Relaxed structures: ScCuOTe

The amount of Ca in ScCuOTe was varied, by putting it in place of one Sc atom in cells of 32 and 16 atoms. In each cell the atoms and the lattice relaxed.

Ca substituting for Sc in ScCuOTe (Pmm2), 12.5% Ca, relaxed in PBEsol (VASP):
{"group": "Fmm2", "cell": {"a": 15.323, "b": 16.451, "c": 9.164}, "sites": [["Ca", "4a", 0, 0, 0.9187], ["Cu", "16e", 0.1251, 0.127, 0.0243], ["Cu", "16e", 0.1266, 0.1257, 0.5138], ["O", "8c", 0, 0.1232, 0.422], ["O", "8c", 0, 0.1337, 0.9325], ["O", "16e", 0.2477, 0.1253, 0.9214], ["Sc", "4a", 0, 0, 0.4275], ["Sc", "8b", 0.25, 0.25, 0.4317], ["Sc", "8c", 0, 0.2478, 0.4335], ["Sc", "8d", 0.2476, 0, 0.927], ["Te", "8d", 0.1265, 0, 0.1852], ["Te", "8d", 0.1292, 0, 0.6709], ["Te", "16e", 0.126, 0.2474, 0.6849]]}

Ca substituting for Sc in ScCuOTe (Pmm2), 25% Ca, relaxed in PBEsol (VASP):
16
Lattice="-3.7691 -4.1526 4.6991 3.7691 -4.1526 -4.6991 3.7691 -4.1526 4.6991" pbc="T T T"
Te 3.777 -6.229 -0.635
O 1.885 -8.31 1.642
Sc 5.654 -6.229 1.632
O 1.885 -4.148 1.642
O 5.654 -8.205 1.707
Sc 1.885 -6.229 1.687
Sc 1.885 -2.076 1.685
Cu 0.005 -8.307 2.555
Cu 3.764 -8.307 2.555
Cu 0.005 -4.151 2.555
Cu 3.764 -4.151 2.555
Te -0.054 -6.229 3.993
Te 3.823 -6.229 3.993
Te 3.761 -10.382 4.064
Ca 1.885 -6.229 6.275
O 1.885 -8.405 6.406
